Relaxed structures from a DFT study of the (21-34) twin boundary in WC-type WC

They can include metastable forms and reference structures, such as a clean host or a free molecule. Learned potentials proposed many of the starting structures, and made any amorphous part.

One form of the boundary (44 C and 44 W atoms), relaxed in r2SCAN:
88
Lattice="5.7872 0 0 -1.3895 6.3281 0 0 0 25.4505" pbc="T T T"
C 1.917 4.805 0.115
W -0.242 4.971 0.496
C 5.507 0.304 0.684
W 3.342 0.465 1.067
C 1.919 2.123 1.26
W -0.24 2.29 1.634
C 4.12 3.945 1.819
W 1.944 4.115 2.201
C 0.527 5.777 2.396
W 4.156 5.945 2.759
C 4.125 1.256 2.959
W 1.97 1.431 3.353
C 0.532 3.101 3.55
W 4.168 3.242 3.892
C 2.715 4.924 4.031
W 0.507 5.084 4.544
C 0.534 0.447 4.566
W 4.219 0.549 5.073
C 2.785 2.203 5.22
W 0.629 2.361 5.653
C 4.899 4.015 5.818
W 2.71 4.22 6.004
C 1.471 5.768 6.375
W 4.143 2.392 7.047
C 5.555 0.818 7.104
W 1.818 0.624 7.564
C 1.967 5.216 7.715
W 4.163 5.116 8.075
C -0.295 3.417 8.405
W 1.812 3.271 8.633
C 3.258 1.62 8.867
W 5.442 1.475 9.275
C -0.275 6.155 9.426
W 1.883 5.959 9.78
C 3.292 4.32 9.968
W -0.337 4.147 10.39
C 1.083 2.481 10.579
W 3.241 2.321 10.939
C 4.674 0.659 11.139
W 1.057 0.502 11.524
C 1.102 5.166 11.699
W 3.25 5.003 12.077
C 4.675 3.344 12.271
W 1.051 3.184 12.657
C 2.481 1.523 12.84
W 4.639 1.357 13.221
C -1.109 6.024 13.409
W 1.056 5.863 13.792
C 2.479 4.205 13.985
W 4.637 4.038 14.36
C 0.278 2.383 14.545
W 2.454 2.213 14.927
C 3.87 0.551 15.122
W 0.242 0.383 15.485
C 0.272 5.072 15.684
W 2.427 4.897 16.078
C 3.866 3.227 16.275
W 0.23 3.086 16.617
C 1.682 1.404 16.756
W 3.891 1.244 17.269
C 3.863 5.881 17.291
W 0.178 5.78 17.799
C 1.613 4.125 17.946
W 3.769 3.967 18.378
C -0.502 2.313 18.543
W 1.687 2.108 18.729
C 2.927 0.56 19.1
W 0.254 3.936 19.773
C -1.157 5.51 19.829
W 2.58 5.704 20.289
C 2.431 1.113 20.44
W 0.235 1.212 20.8
C 4.693 2.911 21.13
W 2.586 3.058 21.358
C 1.14 4.708 21.593
W -1.044 4.854 22
C 4.673 0.173 22.152
W 2.515 0.369 22.506
C 1.106 2.008 22.693
W 4.735 2.181 23.115
C 3.315 3.847 23.305
W 1.157 4.007 23.664
C -0.276 5.669 23.865
W 3.34 5.826 24.249
C 3.295 1.162 24.424
W 1.148 1.325 24.802
C -0.278 2.985 24.996
W 3.346 3.144 25.382

One form of the boundary (42 C and 42 W atoms), relaxed in r2SCAN:
84
Lattice="5.7872 0 0 -1.3895 6.3281 0 0 0 24.7085" pbc="T T T"
C 1.913 4.685 0.096
W -0.252 4.848 0.477
C 5.503 0.18 0.663
W 3.339 0.348 1.04
C 1.916 1.999 1.229
W -0.258 2.171 1.618
C 4.11 3.821 1.803
W 1.943 3.997 2.194
C 0.519 5.639 2.371
W 4.141 5.817 2.749
C 4.135 1.131 2.942
W 1.983 1.296 3.302
C 0.516 2.988 3.489
W 4.127 3.133 3.905
C 2.712 4.796 4.027
C 0.57 0.315 4.512
W 0.557 4.996 4.497
W 4.237 0.288 5.133
C 2.774 1.838 5.218
W 0.677 2.305 5.52
C -0.809 4.011 5.664
W 4.007 2.607 6.727
C 5.466 0.949 6.805
W 1.909 0.624 7.132
C 2.024 5.417 7.156
W 4.11 5.209 7.646
C -0.281 3.533 8.049
W 1.851 3.455 8.242
C 3.234 1.736 8.51
W -0.34 1.589 8.877
C -0.281 6.24 9.012
W 1.881 6.08 9.397
C 3.284 4.451 9.578
W -0.33 4.266 10
C 1.096 2.614 10.18
W 3.243 2.447 10.556
C 4.678 0.785 10.74
W 1.066 0.62 11.126
C 1.108 5.292 11.306
W 3.259 5.129 11.69
C 4.683 3.468 11.881
W 1.061 3.301 12.268
C 2.484 1.643 12.45
W 4.649 1.481 12.831
C -1.105 6.148 13.017
W 1.058 5.98 13.394
C 2.482 4.329 13.583
W 4.655 4.157 13.972
C 0.288 2.507 14.157
W 2.455 2.331 14.548
C 3.879 0.689 14.725
W 0.257 0.511 15.103
C 0.263 5.197 15.296
W 2.415 5.032 15.656
C 3.882 3.34 15.843
W 0.271 3.195 16.259
C 1.686 1.532 16.382
W 3.841 1.332 16.851
C 3.827 6.013 16.866
W 0.16 6.04 17.487
C 1.624 4.49 17.573
W 3.721 4.023 17.874
C 5.207 2.317 18.019
W 0.391 3.721 19.081
C -1.068 5.379 19.16
C 2.373 0.911 19.51
W 2.489 5.705 19.487
W 0.288 1.119 20
C 4.679 2.795 20.403
W 2.546 2.873 20.596
C 1.164 4.592 20.865
W 4.738 4.739 21.232
C 4.678 0.088 21.366
W 2.517 0.248 21.752
C 1.113 1.877 21.932
W 4.728 2.062 22.354
C 3.301 3.714 22.534
W 1.155 3.881 22.911
C -0.28 5.544 23.094
W 3.332 5.708 23.48
C 3.289 1.036 23.661
W 1.139 1.199 24.044
C -0.285 2.86 24.235
W 3.337 3.027 24.622

One form of the boundary (82 C and 82 W atoms), relaxed in r2SCAN:
164
Lattice="11.5745 0 0 -1.3895 6.3281 0 0 0 23.9934" pbc="T T T"
C 3.006 5.666 0.076
C 8.798 5.665 0.058
W 6.634 5.829 0.446
W 0.848 5.83 0.454
C 0.817 1.157 0.641
C 6.593 1.159 0.637
W 4.414 1.329 1.037
W 10.229 1.327 1.012
C 3.001 2.972 1.224
C 8.801 2.978 1.191
W 0.85 3.144 1.605
W 6.615 3.157 1.573
C -0.576 4.793 1.79
C 5.199 4.813 1.768
W 8.847 4.979 2.129
W 3.026 4.974 2.164
C 8.809 0.299 2.323
C 3.027 0.285 2.372
W 0.887 0.432 2.732
W 6.644 0.479 2.718
C 11.019 2.126 2.925
C 5.177 2.151 2.913
W 8.857 2.297 3.259
W 3 2.272 3.358
C 7.406 3.973 3.373
C 1.598 3.952 3.45
W -0.544 4.118 3.921
W 5.164 4.144 3.914
C 3.831 5.834 3.925
C 9.642 5.777 3.936
W 7.528 5.929 4.408
C 7.454 1.254 4.579
W 1.76 5.734 4.583
C 1.68 0.913 4.708
W 11.167 1.406 4.965
W 5.308 1.452 4.984
C 3.801 3.103 5.142
C 9.635 3.121 5.17
W 7.38 3.287 5.33
C 6.166 4.859 5.675
W 8.877 1.474 6.31
W 2.892 1.677 6.275
C 4.343 0.055 6.351
C 8.912 6.241 6.366
W -0.542 6.011 6.722
C 0.913 4.435 6.8
W 5.086 6.098 6.784
C 6.677 4.34 7.001
W 2.999 4.266 7.25
W 8.89 4.234 7.3
C 10.219 2.53 7.641
C 4.377 2.578 7.65
W 6.502 2.401 7.886
W 0.759 2.479 7.859
C 7.957 0.745 8.109
C 2.136 0.774 8.097
W 4.315 0.635 8.492
W 10.179 0.589 8.503
C 4.386 5.293 8.637
C 10.235 5.271 8.631
W 0.796 5.112 9.006
W 6.57 5.095 9.017
C 2.187 3.482 9.188
C 7.994 3.451 9.204
W 4.352 3.296 9.615
W 10.154 3.28 9.613
C 0.005 1.629 9.798
C 5.773 1.626 9.81
W 2.144 1.472 10.166
W 7.943 1.456 10.172
C 2.188 6.137 10.358
C 7.988 6.124 10.365
W 4.362 5.969 10.749
W 10.158 5.968 10.746
C 0.013 4.311 10.923
C 5.8 4.312 10.93
W 7.952 4.142 11.309
W 2.161 4.152 11.303
C 3.589 2.486 11.494
C 9.372 2.486 11.505
W -0.042 2.326 11.876
W 5.756 2.324 11.886
C 1.387 0.663 12.054
C 7.178 0.662 12.072
W 3.551 0.499 12.442
W 9.337 0.498 12.451
C 3.592 5.169 12.633
C 9.368 5.171 12.638
W -0.044 5.001 13.008
W 5.771 4.999 13.034
C 1.384 3.35 13.188
C 7.184 3.356 13.221
W 3.57 3.171 13.57
W 9.335 3.184 13.602
C 4.986 1.515 13.765
C 10.76 1.535 13.787
W 1.338 1.349 14.126
W 7.159 1.354 14.16
C 1.376 6.03 14.32
C 7.158 6.043 14.369
W 3.541 5.849 14.715
W 9.298 5.896 14.729
C -0.834 4.202 14.922
C 5.008 4.177 14.91
W 1.328 4.031 15.256
C 2.779 2.355 15.369
C 8.587 2.376 15.447
W 7.185 4.056 15.355
C 6.354 0.494 15.922
C 0.543 0.552 15.933
W 5.021 2.184 15.91
W 10.729 2.211 15.918
W 2.657 0.399 16.405
W 8.425 0.594 16.58
C 2.731 5.074 16.576
C 8.505 5.415 16.704
W -0.982 4.922 16.961
W 4.877 4.877 16.98
C 6.384 3.225 17.139
C 0.55 3.207 17.166
W 2.805 3.041 17.326
C 4.019 1.469 17.672
W 7.293 4.651 18.272
W 1.308 4.854 18.307
C 5.842 6.274 18.347
C 1.273 0.087 18.363
W 10.727 0.317 18.719
W 5.099 0.23 18.781
C 9.272 1.893 18.797
C 3.508 1.988 18.997
W 7.186 2.062 19.246
W 1.295 2.094 19.297
C -0.034 3.798 19.638
C 5.808 3.75 19.647
W 9.426 3.849 19.856
W 3.683 3.928 19.883
C 2.228 5.583 20.106
C 8.049 5.554 20.094
W 0.006 5.739 20.5
W 5.87 5.693 20.489
C 5.799 1.035 20.633
C -0.05 1.057 20.628
W 3.615 1.233 21.014
W 9.389 1.216 21.003
C 7.998 2.847 21.185
C 2.191 2.877 21.201
W 0.031 3.048 21.61
W 5.833 3.032 21.612
C 4.412 4.703 21.806
C 10.18 4.699 21.794
W 2.242 4.872 22.169
W 8.041 4.856 22.163
C 2.197 0.204 22.361
C 7.997 0.191 22.355
W 0.027 0.361 22.743
W 5.823 0.359 22.746
C 4.385 2.016 22.927
C 10.172 2.017 22.92
W 2.233 2.186 23.305
W 8.024 2.176 23.299
C 0.813 3.842 23.502
C 6.596 3.842 23.491
W 4.429 4.004 23.882
W 10.227 4.002 23.873

One form of the boundary (42 C and 42 W atoms), relaxed in r2SCAN:
84
Lattice="5.7872 0 0 -1.3895 6.3281 0 0 0 25.1276" pbc="T T T"
C 2.534 4.919 0.109
W 0.376 5.082 0.488
C 0.338 0.412 0.68
W 3.965 0.579 1.052
C 2.541 2.24 1.234
W 0.369 2.404 1.616
C 4.726 4.069 1.816
W 2.569 4.239 2.201
C 1.148 5.868 2.408
W -1.01 6.042 2.783
C 4.747 1.388 2.931
W 2.562 1.52 3.305
C 1.138 3.21 3.469
W 4.761 3.376 3.896
C 3.348 5.059 4.051
W 1.2 5.18 4.518
C 1.203 0.46 4.805
C 3.365 2.288 5.017
W 4.81 0.635 5.062
W 1.199 2.567 5.489
C 1.875 4.208 6.604
W 3.517 2.454 6.977
C 4.845 0.644 7.11
W 1.189 0.502 7.231
C 1.281 5.138 7.501
W 3.449 5.009 7.97
C 4.908 3.337 8.21
W 1.215 3.145 8.509
C 2.641 1.495 8.641
W 4.843 1.349 9.096
C -0.885 6.024 9.25
W 1.238 5.846 9.583
C 2.664 4.211 9.825
W 4.834 4.043 10.22
C 0.476 2.371 10.409
W 2.626 2.206 10.773
C 4.05 0.544 10.961
W 0.439 0.387 11.349
C 0.478 5.06 11.524
W 2.627 4.894 11.907
C 4.055 3.228 12.101
W 0.438 3.067 12.486
C 1.864 1.409 12.673
W 4.022 1.246 13.051
C 4.06 5.917 13.244
W 0.433 5.749 13.616
C 1.857 4.088 13.798
W 4.029 3.924 14.18
C -0.328 2.26 14.38
W 1.829 2.089 14.765
C 3.249 0.46 14.972
W 5.408 0.286 15.347
C -0.349 4.94 15.495
W 1.836 4.809 15.869
C 3.259 3.118 16.033
W -0.363 2.952 16.46
C 1.05 1.269 16.614
W 3.198 1.148 17.081
C 3.195 5.868 17.368
C 1.032 4.04 17.581
W -0.413 5.693 17.626
W 3.198 3.762 18.053
C 2.523 2.12 19.167
W 0.88 3.874 19.541
C -0.447 5.685 19.673
W 3.209 5.826 19.795
C 3.117 1.19 20.065
W 0.948 1.319 20.534
C -0.51 2.991 20.774
W 3.182 3.183 21.073
C 1.756 4.833 21.205
W -0.445 4.979 21.66
C 5.283 0.304 21.814
W 3.159 0.482 22.147
C 1.734 2.117 22.389
W -0.436 2.285 22.784
C 3.922 3.957 22.973
W 1.772 4.122 23.337
C 0.347 5.784 23.525
W 3.959 5.941 23.913
C 3.919 1.268 24.088
W 1.771 1.434 24.471
C 0.343 3.1 24.665
W 3.959 3.261 25.05
